Relaxed structures from a DFT study of the gas-phase oxidative addition Co(CO)2(NO) + CH3OH → CoH(CH3O)(CO)2(NO)

They can include metastable forms and fragments. Learned potentials proposed many of the starting structures.

A free molecule (3 C, 1 Co, 4 H, 1 N and 4 O atoms, singlet), relaxed in ωB97X-D3(BJ):
13
pbc="F F F"
Co -0.196 0.503 0.704
C 1.136 -1.203 -1.137
H 0.23 -1.399 -1.749
H 1.769 -2.108 -1.202
H 1.694 -0.38 -1.633
O 0.833 -0.935 0.202
C -0.241 -0.089 2.491
O -0.253 -0.381 3.581
C 0.067 1.642 -0.686
O 0.24 2.423 -1.489
H -0.674 1.795 1.312
N -2.033 -0.03 0.299
O -2.572 0.163 -0.693

A free molecule (3 C, 1 Co, 4 H, 1 N and 4 O atoms, triplet), relaxed in ωB97X-D3(BJ):
13
pbc="F F F"
Co -0.384 0.722 0.297
C 0.847 -1.799 -0.208
H 0.634 -1.825 -1.297
H 1.874 -1.393 -0.087
H 0.869 -2.848 0.143
O -0.115 -1.082 0.507
C -1.182 0.966 -1.422
O -1.628 1.102 -2.453
C 1.32 1.324 0.028
O 2.358 1.758 -0.114
H -0.572 2.194 0.545
N -1.928 0.524 1.474
O -2.093 0.358 2.588

The reactants' complex (3 C, 1 Co, 4 H, 1 N and 4 O atoms, singlet), relaxed in ωB97X-D3(BJ):
13
pbc="F F F"
Co 0.829 -0.627 0.137
C 1.817 -1.236 -1.296
O 2.473 -1.662 -2.125
C 1.807 0.813 0.747
O 2.452 1.65 1.173
N 0.14 -1.732 1.259
O -0.296 -2.493 2.044
C -1.65 1.129 -0.067
H -2.456 1.597 -0.654
H -2.075 0.454 0.693
H -1.069 1.912 0.437
O -0.74 0.431 -0.928
H -1.232 -0.237 -1.421
